Relaxed surfaces of NbGe5F15O (P1)

Miller indices refer to the conventional cell with roughly a = 4.9 Å, b = 5.1 Å, c = 13.0 Å, alpha = 90.0°, beta = 111.3°, gamma = 90.0°. A slab's termination, or an adsorbate's site, needn't be the most stable one. Unless it was free, the lattice is the bulk crystal's, which may come from another functional.

A (100) slab (45 F, 15 Ge, 3 Nb and 3 O atoms), relaxed in r2SCAN+rVV10 with the first 22 atoms held:
66
Lattice="5.1049 0 0 -0.0606 13.0047 0 0 0 28.0143" pbc="T T F"
F 2.967 2.902 11.945
F 2.278 9.441 12.095
Ge 1.863 0.231 12.219
Ge 3.454 6.605 12.208
F 1.766 5.454 12.309
F 3.426 12.102 12.361
F 4.379 5.14 13.073
F 0.908 11.776 13.11
Ge 0.893 4.018 13.211
Ge 4.364 10.677 13.27
F 0.294 7.911 13.443
F 4.907 1.302 13.496
O 2.909 7.201 13.929
F 2.401 0.842 14.017
F 3.648 2.961 14.867
Nb 1.507 7.717 14.915
F 1.731 9.631 14.904
Ge 3.956 1.224 14.997
F 4.206 12.48 15.116
F 0.85 5.943 15.202
F 0.405 1.588 15.987
F 4.874 8.289 16.069
F 4.672 11.781 6.927
F 0.474 5.04 7.045
F 3.354 0.865 7.703
Ge 1.755 1.945 7.719
F 1.804 7.214 7.713
Ge 3.396 8.321 7.659
F 0.915 0.464 8.521
F 4.309 6.88 8.508
Ge 4.273 12.321 8.548
Ge 0.824 5.698 8.636
F 4.835 2.995 8.924
F 0.292 9.7 8.857
O 2.871 8.998 9.347
F 2.333 2.543 9.47
F 3.587 4.675 10.257
F 1.684 11.405 10.34
Nb 1.467 9.493 10.355
Ge 3.918 2.95 10.451
F 4.229 1.223 10.608
F 0.782 7.754 10.676
F 0.362 3.366 11.424
F 4.832 10.076 11.514
F 3.006 1.137 16.503
F 2.286 7.685 16.685
Ge 1.872 11.49 16.72
F 1.787 3.665 16.78
Ge 3.476 4.861 16.945
F 3.465 10.309 16.91
Ge 1.001 2.251 17.714
F 0.892 10.083 17.691
F 4.45 3.324 17.75
Ge 4.415 8.909 17.807
F 4.83 12.675 17.972
F 0.396 5.987 18.089
F 2.408 12.154 18.414
O 2.798 5.295 18.612
Ge 4.058 12.381 19.502
Nb 1.532 6.168 19.632
F 2.22 7.876 19.746
F 3.818 10.7 19.791
F 3.275 0.724 20.107
F 4.946 6.569 20.412
F 0.356 12.536 20.478
F 1.842 5.08 21.085

A (100) slab (45 F, 15 Ge, 3 Nb and 3 O atoms), relaxed in r2SCAN+rVV10 with the first 22 atoms held:
66
Lattice="5.1049 0 0 -0.0606 13.0047 0 0 0 28.0108" pbc="T T F"
O 2.909 7.201 11.945
F 2.401 0.842 12.033
F 3.648 2.961 12.882
Nb 1.507 7.717 12.93
F 1.731 9.631 12.92
Ge 3.956 1.224 13.012
F 4.206 12.48 13.131
F 0.85 5.943 13.218
F 0.405 1.588 14.003
F 4.874 8.289 14.085
F 3.012 1.13 14.515
F 2.323 7.669 14.665
Ge 3.5 4.833 14.779
Ge 1.848 11.464 14.789
F 1.812 3.682 14.879
F 3.471 10.33 14.932
F 4.425 3.368 15.643
F 0.954 10.004 15.681
Ge 0.938 2.246 15.782
Ge 4.409 8.905 15.84
F 0.339 6.139 16.014
F 4.892 12.535 16.066
O 3.027 9.943 7.307
F 0.627 8.574 7.413
F 2.425 2.694 7.59
F 4.669 1.56 8.125
F 4.092 4.605 8.067
Nb 1.616 9.907 8.238
F 1.158 11.749 8.213
Ge 3.826 2.982 8.538
F 0.393 3.317 9.617
F 4.853 10.004 9.594
F 2.296 9.307 9.92
F 3.061 2.862 10.095
Ge 1.75 0.276 10.229
Ge 3.494 6.63 10.232
F 3.299 12.047 10.238
F 1.863 5.434 10.269
F 4.422 5.178 11.091
F 0.842 11.801 11.089
Ge 4.287 10.659 11.215
Ge 0.929 4.037 11.264
F 0.305 7.894 11.446
F 4.911 1.292 11.507
O 2.954 5.404 16.516
F 2.384 12.085 16.605
F 3.708 1.213 17.425
F 1.799 7.84 17.448
Nb 1.555 5.951 17.483
Ge 3.935 12.486 17.557
F 4.261 10.749 17.729
F 0.857 4.197 17.823
F 4.873 6.558 18.629
F 0.415 12.854 18.555
F 3.035 12.421 19.094
F 2.291 5.913 19.256
F 1.842 1.958 19.41
Ge 1.906 9.826 19.409
Ge 3.483 3.151 19.45
F 3.525 8.626 19.566
Ge 0.998 0.529 20.287
F 4.514 1.608 20.251
F 0.906 8.266 20.288
Ge 4.452 7.176 20.357
F 2.211 10.437 21.03
F 3.049 3.607 21.089

A (10-1) slab (45 F, 15 Ge, 3 Nb and 3 O atoms), relaxed in r2SCAN+rVV10 with the first 34 atoms held:
66
Lattice="5.1049 0 0 -0.0151 12.121 0 0 0 30.7516" pbc="T T F"
Ge 0.847 8.144 11.774
Nb 1.477 0.091 11.962
Ge 1.817 4.262 12.277
F 4.843 1.055 12.817
F 3.441 3.264 12.835
F 0.804 10.676 12.895
F 4.862 5.734 13.057
F 2.293 0.699 13.588
F 0.923 3.244 13.652
F 2.355 5.503 13.714
F 3.602 7.786 13.705
Ge 4.379 2.285 14.212
Ge 3.911 6.225 14.478
Ge 3.454 10.234 14.758
F 4.221 4.65 15.246
F 0.36 6.935 15.259
F 1.766 9.205 15.284
F 0.294 11.909 15.412
F 2.967 6.703 15.906
F 1.746 1.93 16.12
F 4.379 9.201 16.11
O 2.909 11.433 16.129
Ge 0.893 8.213 16.66
Nb 1.522 0.161 16.849
Ge 1.863 4.331 17.164
F 4.889 1.125 17.704
F 3.486 3.334 17.722
F 0.85 10.745 17.782
F 4.907 5.804 17.944
F 2.338 0.768 18.475
F 0.969 3.313 18.539
F 2.401 5.573 18.601
F 3.648 7.855 18.592
Ge 4.424 2.355 19.099
Ge 1.591 4.276 7.553
F 3.173 3.212 7.911
F 4.525 0.966 7.966
F 4.656 5.614 8.219
F 0.74 3.135 8.78
F 3.413 7.692 8.863
F 2.169 5.398 8.992
Ge 4.164 2.095 9.261
Ge 3.786 6.178 9.664
Ge 3.404 10.145 9.867
F 0.256 6.917 10.367
F 1.697 9.184 10.408
F 4.115 4.647 10.474
F 0.28 11.83 10.5
F 2.851 6.694 11.1
F 1.677 1.854 11.221
F 4.303 9.159 11.237
O 2.869 11.401 11.205
Ge 3.945 6.289 19.351
Ge 3.768 10.379 19.798
F 4.271 4.755 20.144
F 0.445 7.006 20.092
F 1.892 9.252 20.199
F 0.364 11.824 20.388
F 3.025 6.832 20.802
F 1.412 1.935 21.093
F 4.548 9.254 21.099
O 3.018 11.473 21.206
Ge 1.19 8.116 21.451
Nb 1.615 0.218 21.839
F 0.577 11.184 22.891
F 2.319 1.016 23.37

A (10-3) slab (45 F, 15 Ge, 3 Nb and 3 O atoms), relaxed in r2SCAN+rVV10 with the first 28 atoms held:
66
Lattice="5.1049 0 0 0.076 15.6789 0 0 0 28.1783" pbc="T T F"
F 3.012 13.833 11.803
F 0.309 5.017 11.95
F 0.969 9.722 12.197
Ge 3.469 3.3 12.482
F 4.267 11.815 12.566
O 2.924 5.092 12.807
Nb 1.522 6.204 12.841
F 4.889 7.491 12.908
F 3.618 0.729 13.184
Ge 4.424 9.323 13.232
F 1.781 2.823 13.535
F 2.338 7.692 13.733
F 4.953 14.4 13.957
F 4.394 3.335 14.183
Ge 1.908 12.762 14.265
F 0.865 5.584 14.528
F 2.446 14.628 14.614
Ge 4.002 15.669 14.762
F 0.375 1.032 14.93
F 1.791 10.234 14.946
Ge 0.908 2.906 15.229
F 3.532 12.33 15.323
F 2.982 1.254 15.581
F 0.354 8.117 15.728
F 1.014 12.823 15.975
Ge 3.515 6.4 16.26
F 4.313 14.916 16.344
O 2.969 8.192 16.585
F 1.265 3.989 7.515
F 0.491 1.582 8.17
Ge 3.575 0.093 8.709
O 3.105 1.963 8.88
Nb 1.604 2.921 9.003
F 3.619 13.3 9.422
F 1.929 15.434 9.781
F 2.287 4.435 9.9
F 4.848 11.245 10.179
F 4.429 0.177 10.399
Ge 1.857 9.654 10.527
F 0.754 2.456 10.629
F 2.371 11.523 10.872
Ge 3.949 12.544 10.973
F 0.427 13.565 11.129
F 1.763 7.18 11.202
F 3.486 9.234 11.527
Ge 1.042 15.382 11.478
Nb 1.567 9.306 16.637
F 4.905 10.585 16.653
F 3.667 3.815 16.936
Ge 4.458 12.392 17.007
F 1.794 5.902 17.298
F 2.328 10.832 17.501
F 4.889 1.798 17.698
Ge 1.781 0.249 18.011
F 4.434 6.412 17.975
F 2.357 2.061 18.292
F 0.861 8.705 18.289
Ge 3.935 3.071 18.524
F 0.421 4.091 18.673
Ge 0.967 5.913 18.973
F 3.48 15.396 18.997
F 3.022 4.386 19.297
F 0.979 0.344 19.757
F 5.15 13.666 19.956
F 4.207 2.309 20.069
Ge 4.575 15.211 20.604

A (10-2) slab (45 F, 15 Ge, 3 Nb and 3 O atoms), relaxed in r2SCAN+rVV10 with the first 22 atoms held:
66
Lattice="5.1049 0 0 0.0305 13.1334 0 0 0 26.5725" pbc="T T F"
F 1.746 5.148 11.9
F 0.309 2.897 12.04
Ge 1.863 7.766 11.975
F 3.648 11.568 11.989
Ge 3.469 1.099 12.056
F 4.907 9.423 12.152
F 2.401 9.453 12.847
F 1.781 0.34 12.927
O 2.924 2.722 12.883
F 3.486 7.047 12.864
Nb 1.522 3.777 13.235
Ge 3.956 10.407 13.288
F 0.969 7.332 13.63
F 4.394 0.644 13.695
F 4.889 4.99 13.67
F 0.405 11.357 13.748
F 3.012 11.382 14.435
F 2.338 4.946 14.518
Ge 4.424 6.651 14.507
F 4.267 9.23 14.586
Ge 0.938 13.065 14.574
F 0.865 2.699 14.672
F 1.703 3.267 7.338
F 0.316 0.953 7.443
F 3.548 9.662 7.533
Ge 3.472 12.317 7.545
Ge 1.722 5.967 7.557
F 4.799 7.497 7.691
O 2.899 0.838 8.291
F 3.385 5.168 8.354
F 1.776 11.603 8.405
F 2.304 7.571 8.461
Nb 1.482 1.885 8.63
Ge 3.903 8.534 8.828
F 4.831 3.085 9.098
F 0.881 5.439 9.144
F 0.361 9.483 9.249
F 4.378 11.902 9.181
F 2.301 3.054 9.942
Ge 4.277 4.672 9.985
F 2.967 9.525 9.981
F 0.837 0.828 10.095
F 4.219 7.371 10.132
Ge 0.912 11.183 10.063
F 3.668 0.304 16.422
F 1.739 6.987 16.473
Ge 1.846 9.657 16.451
Ge 3.633 3.137 16.613
F 4.926 11.274 16.587
F 0.322 4.751 16.652
F 2.407 11.347 17.276
F 1.835 2.201 17.392
F 3.487 8.945 17.367
O 2.932 4.622 17.548
Ge 3.974 12.277 17.72
Nb 1.521 5.682 17.878
F 0.973 9.24 18.125
F 0.434 0.069 18.156
F 4.482 2.516 18.226
F 4.864 6.916 18.193
F 3.041 0.161 18.865
Ge 1.052 1.701 18.982
Ge 4.424 8.598 18.989
F 4.284 11.108 19.009
F 2.275 6.916 19.116
F 0.775 4.666 19.283

A (11-1) slab (45 F, 15 Ge, 3 Nb and 3 O atoms), relaxed in r2SCAN+rVV10 with the first 28 atoms held:
66
Lattice="7.0344 0 0 -0.1304 12.1203 0 0 0 27.9338" pbc="T T F"
F 0.161 9.129 11.931
F 1.556 6.876 12.071
F 1.352 11.848 12.14
F 4.168 0.665 12.207
F 4.078 5.469 12.345
F 5.491 3.244 12.465
F 2.527 9.155 13.069
F 4.959 7.76 13.207
F 6.534 1.044 13.425
Ge 0.952 8.147 13.451
F 2.003 1.874 13.649
F 6.334 5.721 13.614
Ge 4.096 10.199 13.864
Nb 1.354 0.098 14.017
Ge 4.659 6.195 13.976
Ge 5.219 2.26 14.107
F 0.117 10.67 14.229
F 2.983 6.656 14.348
Ge 1.339 4.268 14.483
O 2.739 11.384 14.472
F 4.365 4.616 14.743
F 6.785 3.234 14.85
F 3.832 9.162 15.478
F 5.227 6.91 15.618
F 5.024 11.881 15.687
F 0.805 0.698 15.754
F 0.715 5.502 15.892
F 2.128 3.277 16.012
Ge 1.075 4.123 7.485
F 6.71 3.156 7.915
F 4.439 11.788 8.601
F 0.476 5.516 8.704
F 2.066 3.266 8.945
F 1.175 7.834 9.678
F 2.773 0.989 9.974
F 2.675 5.802 10.008
F 5.353 1.773 10.139
Nb 4.647 0.025 10.43
Ge 1.006 6.235 10.386
Ge 0.634 10.353 10.523
Ge 1.575 2.391 10.604
F 6.349 6.523 10.774
F 3.404 10.655 10.836
O 6.09 11.278 10.794
Ge 4.745 4.299 10.948
F 0.786 4.579 11.098
F 3.124 3.227 11.357
F 6.152 9.145 16.672
F 1.52 7.758 16.921
F 3.159 1.178 17.004
Ge 4.517 8.079 16.99
F 5.766 1.855 17.152
F 2.954 5.779 17.217
Ge 1.596 2.115 17.399
Ge 0.671 10.053 17.4
Nb 5.089 0.124 17.598
Ge 1.265 6.105 17.586
F 3.772 10.763 17.706
F 6.635 6.524 17.974
O 6.498 11.418 18.042
F 1.076 4.458 18.233
F 0.322 9.119 19.073
F 4.512 0.759 19.265
F 1.773 6.736 19.308
F 2.827 9.077 19.837
Ge 1.405 8.258 20.459
